Relaxed surfaces of Ba6Ni5O15 (R32)

Miller indices refer to the conventional cell with roughly a = 10.0 Å, c = 12.8 Å. A slab's termination, or an adsorbate's site, needn't be the most stable one. Unless it was free, the lattice is the bulk crystal's, which may come from another functional.

A (11-20) slab (18 Ba, 15 Ni and 45 O atoms, net moment 6 μB), relaxed in r2SCAN with the first 26 atoms held:
78
Lattice="7.1318 0 0 0.436 10.2296 0 0 0 29.1382" pbc="T T F"
Ba 4.707 1.794 12.865
Ba 2.861 8.436 12.865
Ba 0.218 5.115 13.124
O 2.32 3.243 13.157
O 5.248 6.986 13.157
O 1.904 0.55 13.773
O 5.664 9.68 13.773
O 4.776 4.381 13.894
O 2.791 5.849 13.894
O 7.004 2.053 13.981
O 0.564 8.176 13.981
Ni 0 0 14.607
Ni 1.589 2.148 14.607
Ni 3.064 4.141 14.607
Ni 4.504 6.088 14.607
Ni 5.979 8.082 14.607
O 3.406 2.44 15.276
O 4.162 7.79 15.276
O 1.388 3.933 15.387
O 6.18 6.297 15.387
O 3.784 5.115 16.032
O 1.033 1.194 16.066
O 6.535 9.035 16.066
Ba 3.566 0 16.239
Ba 6.104 3.398 16.273
Ba 1.464 6.831 16.273
Ba 2.801 3.353 8.059
Ba 4.767 6.876 8.059
O 5.087 1.888 8.214
O 2.481 8.342 8.214
Ba 0 0 8.251
O 5.316 4.563 8.798
O 2.252 5.667 8.798
O 2.553 0.755 8.914
O 5.015 9.474 8.914
O 0.403 3.098 9.04
O 7.165 7.131 9.04
Ni 4.302 0.962 9.612
Ni 5.774 2.979 9.606
Ni 1.794 7.25 9.606
Ni 3.266 9.267 9.612
Ni 0.218 5.115 9.65
O 3.953 2.664 10.3
O 3.614 7.565 10.3
O 5.99 1.159 10.393
O 1.577 9.07 10.393
O 3.566 0 11.059
O 6.31 3.957 11.082
O 1.258 6.273 11.082
Ba 1.25 1.721 11.327
Ba 3.784 5.115 11.321
Ba 6.318 8.509 11.327
Ba 2.661 3.322 17.8
Ba 4.907 6.907 17.8
Ba 0 0 18.049
O 5.024 1.854 18.122
O 2.544 8.376 18.122
O 5.356 4.548 18.742
O 2.212 5.681 18.742
O 2.566 0.744 18.896
O 5.002 9.486 18.896
O 0.353 3.067 18.968
O 7.215 7.162 18.968
Ni 4.294 0.973 19.618
Ni 5.749 2.97 19.596
Ni 1.818 7.26 19.596
Ni 3.274 9.257 19.618
Ni 0.218 5.115 19.75
O 3.924 2.672 20.258
O 3.644 7.558 20.258
O 5.993 1.171 20.355
O 1.575 9.059 20.355
Ba 3.784 5.115 20.938
O 3.566 0 21.022
Ba 1.283 1.715 21.019
O 6.312 3.978 21.017
O 1.256 6.251 21.017
Ba 6.285 8.514 21.019

A (01-12) slab (12 Ba, 10 Ni and 30 O atoms, net moment 4 μB), relaxed in r2SCAN with the first 22 atoms held:
52
Lattice="7.1318 0 0 0 9.9305 0 0 0 27.4014" pbc="T T F"
O 4.792 9.097 11.693
O 4.122 4.253 11.878
Ni 2.41 4.965 12.117
O 5.662 1.459 12.337
O 0.734 5.745 12.326
Ba 5.45 6.632 12.86
Ba 1.989 8.189 12.937
O 1.666 3.516 13.015
O 6.824 9.305 13.196
Ni 5.107 0 13.291
O 3.29 0.669 13.583
O 2.752 5.634 13.818
Ni 0.935 4.965 14.11
O 6.35 4.34 14.205
O 4.376 8.481 14.387
Ba 0.592 1.666 14.542
Ba 4.053 3.224 14.464
O 5.308 0.78 15.076
O 0.379 6.424 15.064
Ni 3.632 0 15.285
O 1.919 9.218 15.524
O 1.25 4.131 15.708
O 0.185 8.715 8.083
Ba 4.824 8.284 9.158
O 2.458 9.276 9.31
Ba 1.081 6.532 9.359
Ni 0.733 9.7 9.424
O 6.095 0.604 9.718
O 5.713 5.667 9.656
Ni 4.052 5.115 10.166
O 2.148 4.257 10.354
O 0.088 8.483 10.663
Ba 3.317 1.602 10.893
Ba 6.843 3.41 11.041
O 0.971 0.852 11.095
O 3.099 6.481 11.204
Ni 6.493 0.034 11.414
Ni 6.681 4.999 15.987
O 2.943 1.516 16.197
O 5.071 5.817 16.306
Ba 6.33 8.375 16.36
Ba 2.724 6.567 16.508
O 5.953 3.518 16.739
O 3.894 9.222 17.047
Ni 1.989 0.149 17.235
O 0.329 0.702 17.745
O 7.078 5.569 17.684
Ba 4.96 1.567 18.042
Ni 5.309 4.734 17.977
O 3.584 4.311 18.092
Ba 1.218 3.319 18.243
O 5.857 3.75 19.318

A (10-11) slab (12 Ba, 10 Ni and 30 O atoms, net moment 6 μB), relaxed in r2SCAN with the first 18 atoms held:
52
Lattice="7.1318 0 0 -0.218 7.1284 0 0 0 29.2844" pbc="T T F"
O 0.815 0.371 12.165
Ni 1.153 5.799 12.548
O 1.884 4.003 12.825
Ba 3.348 1.349 12.872
O 6.568 5.431 13.062
O 5.881 2.085 13.829
Ni 6.914 0.211 14.044
Ba 4.271 4.84 14.044
O 1.468 6.364 14.259
O 5.01 0.025 15.025
Ba 0.81 3.81 15.215
O 3.508 2.428 15.263
Ni 5.325 1.752 15.54
O 7.042 1.249 15.923
O 5.526 3.577 16.223
Ba 2.207 0.286 16.543
O 3.13 4.874 16.584
Ni 3.85 3.183 16.929
O 4.859 7.055 7.97
O 3.767 2.177 8.211
Ba 1.235 3.361 8.257
Ni 5.548 1.466 8.518
O 0.202 1.099 8.787
O 5.811 3.276 9.114
Ba 2.511 0.058 9.402
O 3.348 4.654 9.459
Ni 4.108 2.971 9.827
O 4.764 1.309 10.392
Ba 5.676 5.982 10.416
O 2.375 2.638 10.495
O 0.958 5.045 10.706
Ni 2.637 4.372 11.159
O 4.353 3.746 11.529
Ba 6.906 2.619 11.583
O 2.953 6.062 11.849
O 4.596 1.544 17.34
O 2.135 2.852 17.619
Ba 5.446 6.314 17.596
O 0.717 5.174 17.838
Ni 2.413 4.567 18.275
O 4.126 3.93 18.664
Ba 6.595 2.899 18.781
O 2.709 6.297 18.936
O 0.489 0.508 19.107
Ni 0.935 5.957 19.611
Ba 2.841 1.698 20.018
O 1.711 4.256 19.97
O 6.35 5.504 20.174
Ni 6.749 0.217 20.903
O 5.019 0.831 20.941
Ba 3.867 5.567 21.128
O 1.27 6.761 21.237

A (11-23) slab (24 Ba, 20 Ni and 60 O atoms, net moment 2.8 μB), relaxed in r2SCAN with the first 41 atoms held:
104
Lattice="7.1318 0 0 -0.218 15.7494 0 0 0 28.7001" pbc="T T F"
Ni 5.107 4.02 12.007
O 6.824 3.398 12.12
O 3.29 4.747 12.066
Ba 4.053 7.45 12.069
Ba 6.478 12.973 12.069
Ba 1.989 2.258 12.238
O 3.904 13.94 12.514
Ni 2.192 14.692 12.509
O 0.516 15.497 12.453
Ba 0.592 6.002 12.648
Ba 5.45 0.759 12.67
Ba 2.912 11.224 12.67
O 1.25 8.712 12.951
Ni 6.478 9.679 13.2
O 5.308 5.337 13.442
O 4.376 3.005 13.514
O 1.448 13.613 13.829
O 2.752 0.128 13.901
Ni 3.632 4.667 13.892
O 5.444 11.447 13.856
O 4.574 9.069 13.992
O 1.919 4.071 14.35
O 2.912 6.331 14.35
Ni 0.717 15.339 14.394
O 6.132 14.778 14.687
O 0.379 1.279 14.822
Ni 4.889 10.377 15.232
Ba 6.478 3.581 15.294
O 6.606 9.755 15.345
O 3.072 11.105 15.291
Ba 3.835 13.807 15.294
Ba 1.771 8.615 15.463
O 3.904 4.548 15.739
Ni 2.192 5.299 15.734
O 0.516 6.105 15.678
Ba 2.912 1.831 15.895
Ba 5.232 7.117 15.895
Ba 0.374 12.359 15.873
O 1.032 15.069 16.176
Ni 6.478 0.287 16.426
O 5.09 11.694 16.667
O 3.01 2.774 7.905
O 3.291 9.598 8.046
Ni 1.33 2.7 8.301
O 6.848 12.769 8.589
Ba 4.602 1.054 8.827
O 3.362 14.195 8.808
Ni 5.187 13.383 8.861
O 0.781 4.341 9.026
Ba 6.745 6.755 9.045
Ba 1.954 11.571 8.984
O 0.007 1.753 9.143
O 4.23 7.465 9.204
Ni 2.668 8.425 9.184
O 0.86 9.132 9.204
Ba 0.8 15.097 9.346
Ba 3.306 4.986 9.392
Ba 5.461 10.092 9.538
Ni 6.607 3.457 10.096
O 4.317 12.349 10.325
O 5.373 14.77 10.317
O 1.788 7.225 10.502
O 4.734 2.77 10.722
O 5.689 5.161 10.711
Ni 3.656 14.067 10.656
O 2.823 9.566 10.793
O 3.13 0.008 11.102
Ni 1.025 8.943 11.115
O 1.925 13.466 11.113
O 6.434 8.279 11.324
O 0.342 10.622 11.546
O 4.161 9.35 16.732
O 5.511 1.908 16.921
O 1.475 4.238 17.084
O 2.517 6.5 17.133
Ni 3.399 11.018 17.136
O 4.43 15.329 17.185
O 1.693 10.405 17.542
Ni 0.764 5.918 17.564
O 2.695 12.676 17.563
O 6.185 5.263 17.897
O 0.077 7.598 18.031
Ni 4.903 0.947 18.402
O 3.025 1.611 18.402
O 6.648 0.315 18.452
Ba 6.242 10.035 18.491
O 0.215 12.457 18.698
Ba 1.579 14.88 18.697
Ba 3.729 4.528 18.871
O 3.689 10.867 18.969
Ni 1.876 11.658 19.036
Ba 0.331 2.997 19.23
Ba 4.929 13.454 19.168
Ba 2.492 8.426 19.256
O 1.038 5.777 19.387
Ni 6.481 6.549 19.408
O 5.112 2.326 19.682
O 4.236 0.021 19.89
O 4.756 7.031 19.859
O 1.17 10.388 20.071
O 2.417 12.896 20.134
Ni 3.466 1.654 20.249
O 2.489 2.996 20.662
O 5.292 5.993 20.69

A (11-23) slab (24 Ba, 20 Ni and 60 O atoms, net moment 1.7 μB), relaxed in r2SCAN with the first 41 atoms held:
104
Lattice="7.1318 0 0 -0.218 15.7494 0 0 0 28.7001" pbc="T T F"
Ni 5.107 4.02 12.007
O 6.824 3.398 12.12
O 3.29 4.747 12.066
Ba 4.053 7.45 12.069
Ba 6.478 12.973 12.069
Ba 1.989 2.258 12.238
O 3.904 13.94 12.514
Ni 2.192 14.692 12.509
O 0.516 15.497 12.453
Ba 0.592 6.002 12.648
Ba 5.45 0.759 12.67
Ba 2.912 11.224 12.67
O 1.25 8.712 12.951
Ni 6.478 9.679 13.2
O 5.308 5.337 13.442
O 4.376 3.005 13.514
O 1.448 13.613 13.829
O 2.752 0.128 13.901
Ni 3.632 4.667 13.892
O 5.444 11.447 13.856
O 4.574 9.069 13.992
O 1.919 4.071 14.35
O 2.912 6.331 14.35
Ni 0.717 15.339 14.394
O 6.132 14.778 14.687
O 0.379 1.279 14.822
Ni 4.889 10.377 15.232
Ba 6.478 3.581 15.294
O 6.606 9.755 15.345
O 3.072 11.105 15.291
Ba 3.835 13.807 15.294
Ba 1.771 8.615 15.463
O 3.904 4.548 15.739
Ni 2.192 5.299 15.734
O 0.516 6.105 15.678
Ba 2.912 1.831 15.895
Ba 5.232 7.117 15.895
Ba 0.374 12.359 15.873
O 1.032 15.069 16.176
Ni 6.478 0.287 16.426
O 5.09 11.694 16.667
O 3.03 2.776 7.915
O 3.328 9.609 8.053
Ni 1.403 2.621 8.446
O 6.875 12.835 8.569
Ba 4.57 0.987 8.792
O 3.358 14.207 8.808
Ni 5.198 13.39 8.854
Ba 6.76 6.804 9.022
Ba 1.966 11.557 8.963
O 4.265 7.451 9.204
Ni 2.682 8.415 9.19
O 0.864 9.132 9.203
O 7.095 1.858 9.331
O 0.767 4.282 9.286
Ba 3.268 5.045 9.387
Ba 0.783 15.105 9.39
Ba 5.441 10.082 9.531
Ni 6.497 3.453 10.072
O 4.317 12.36 10.316
O 5.372 14.78 10.321
O 1.799 7.206 10.503
O 5.72 5.069 10.645
O 4.817 2.774 10.688
Ni 3.657 14.071 10.656
O 2.821 9.558 10.805
O 3.134 0.023 11.098
Ni 1.025 8.927 11.111
O 1.925 13.47 11.106
O 6.445 8.214 11.296
O 0.311 10.594 11.554
O 4.165 9.348 16.727
O 5.47 1.934 16.907
O 1.474 4.241 17.08
O 2.518 6.499 17.128
Ni 3.397 11.017 17.134
O 4.414 15.337 17.191
O 1.692 10.398 17.536
Ni 0.762 5.921 17.565
O 2.692 12.674 17.551
O 6.183 5.268 17.893
O 0.077 7.6 18.029
O 6.645 0.359 18.445
Ni 4.894 0.965 18.392
O 3.006 1.623 18.408
Ba 6.243 10.046 18.501
O 0.21 12.463 18.683
Ba 1.565 14.884 18.691
Ba 3.724 4.536 18.873
O 3.687 10.873 18.966
Ni 1.873 11.668 19.027
Ba 0.322 2.987 19.223
Ba 4.909 13.464 19.166
Ba 2.486 8.446 19.27
O 1.035 5.779 19.384
Ni 6.478 6.551 19.406
O 5.097 2.351 19.68
O 4.231 0.041 19.893
O 4.753 7.036 19.853
O 1.167 10.402 20.074
O 2.411 12.912 20.127
Ni 3.464 1.663 20.252
O 2.483 3.001 20.668
O 5.285 6.001 20.687

A (11-20) slab (36 Ba, 30 Ni and 90 O atoms, net moment 8 μB), relaxed in r2SCAN with the first 52 atoms held:
156
Lattice="10.2389 0 0 -0.6074 14.2506 0 0 0 29.1382" pbc="T T F"
Ba 1.689 2.499 12.865
Ba 8.246 4.626 12.865
Ba 1.385 9.624 12.865
Ba 7.942 11.752 12.865
Ba 5.119 0 13.124
Ba 4.816 7.125 13.124
O 6.9 2.179 13.157
O 3.035 4.946 13.157
O 6.596 9.305 13.157
O 2.732 12.071 13.157
O 9.608 1.879 13.773
O 0.327 5.247 13.773
O 9.305 9.004 13.773
O 0.023 12.372 13.773
O 4.276 2.54 13.894
O 5.659 4.585 13.894
O 3.973 9.665 13.894
O 5.355 11.711 13.894
O 2.046 0.215 13.981
O 7.889 6.91 13.981
O 1.742 7.341 13.981
O 7.586 14.035 13.981
Ni 0 0 14.607
Ni 8.025 1.496 14.607
Ni 5.971 2.885 14.607
Ni 3.964 4.241 14.607
Ni 1.91 5.629 14.607
Ni -0.304 7.125 14.607
Ni 7.722 8.621 14.607
Ni 5.667 10.01 14.607
Ni 3.661 11.366 14.607
Ni 1.606 12.755 14.607
O 7.656 3.299 15.276
O 2.279 3.826 15.276
O 7.353 10.424 15.276
O 1.975 10.952 15.276
O 6.251 1.219 15.387
O 3.684 5.906 15.387
O 5.947 8.345 15.387
O 3.381 13.031 15.387
O 4.968 3.563 16.032
O 4.664 10.688 16.032
O 9.002 0.981 16.066
O 0.933 6.144 16.066
O 8.698 8.107 16.066
O 0.63 13.269 16.066
Ba -0.152 3.563 16.239
Ba -0.456 10.688 16.239
Ba 3.351 1.171 16.273
Ba 6.584 5.954 16.273
Ba 3.048 8.297 16.273
Ba 6.28 13.079 16.273
Ba 6.839 2.746 8
Ba 6.484 9.764 8.037
Ba 10.226 0.02 8.144
Ba 3.161 4.608 8.075
Ba 2.704 11.489 8.056
O 1.819 2.186 8.169
O 8.15 5.021 8.217
O 1.461 9.22 8.235
O 7.632 12.222 8.16
Ba -0.296 7.178 8.282
O 4.534 1.865 8.795
O 5.503 4.826 8.75
O 8.959 9.692 8.813
O 0.159 11.947 8.774
O 2.536 14.03 8.829
O 9.388 2.552 8.894
O 0.576 4.638 8.928
O 4.17 9.237 8.902
O 6.669 7.337 8.965
O 2.908 6.916 9.072
Ni 4.987 0.071 9.2
O 6.843 0.338 9.19
O 4.889 12.522 9.157
Ni 2.894 1.472 9.548
Ni 8.719 11.462 9.499
Ni 0.854 2.886 9.586
Ni 9.103 4.286 9.622
Ni 6.958 5.601 9.575
Ni 0.453 10.011 9.582
Ni 4.818 7.403 9.743
Ni 2.558 8.648 9.675
Ni 6.639 12.84 9.742
O 7.048 11.025 10.248
O 1.135 1.175 10.311
O 2.565 3.243 10.279
O 7.432 3.842 10.304
O 2.17 10.45 10.333
O 8.467 13.129 10.285
O 8.777 5.964 10.399
O 0.803 8.206 10.46
O 3.897 0.816 10.967
O 5.906 6.106 11.01
O 9.703 10.761 10.962
O -0.131 3.563 11.05
O 3.549 8.161 11.168
Ba 4.995 3.526 11.308
Ba 8.205 8.343 11.319
Ba 1.143 13.026 11.283
Ba 8.462 1.157 11.371
Ba 1.489 5.949 11.35
Ba 4.635 10.748 11.37
O 6.05 13.216 11.424
Ba 6.805 2.445 17.809
Ba 3.106 4.563 17.8
Ba 6.501 9.57 17.808
Ba 2.802 11.689 17.798
O 1.753 2.168 18.139
O 8.11 4.88 18.15
Ba 9.872 7.112 18.054
O 1.45 9.293 18.14
Ba 9.569 14.236 18.054
O 7.806 12.006 18.151
O 4.417 2.245 18.735
O 4.113 9.37 18.735
O 7.484 0.217 18.79
O 7.18 7.342 18.789
O 9.372 2.517 18.905
O 0.523 4.568 18.909
O 5.352 5.386 18.892
O 2.939 6.939 18.929
O 9.068 9.643 18.906
O 0.219 11.693 18.91
O 5.049 12.512 18.893
O 2.636 14.065 18.929
Ni 2.943 1.535 19.578
Ni 0.831 2.843 19.635
Ni 9.045 4.216 19.639
Ni 7.049 5.711 19.584
Ni 2.639 8.66 19.578
Ni 0.527 9.968 19.636
Ni 8.741 11.341 19.639
Ni 6.746 12.837 19.585
Ni 4.513 6.703 19.958
Ni 4.209 13.828 19.959
O 1.121 1.136 20.339
O 2.498 3.279 20.312
O 7.359 3.793 20.301
O 0.817 8.261 20.34
O 2.194 10.404 20.312
O 7.056 10.919 20.302
O 8.8 5.905 20.369
O 8.497 13.031 20.37
Ba 4.961 3.527 20.947
Ba 4.657 10.652 20.946
O 3.98 0.872 20.974
Ba 8.433 1.219 21.014
O 10.063 3.532 21.037
Ba 1.414 5.878 21.012
O 6.03 6.409 20.971
O 3.676 7.996 20.975
Ba 8.129 8.344 21.014
O 9.759 10.658 21.037
Ba 1.11 13.002 21.012
O 5.727 13.535 20.972
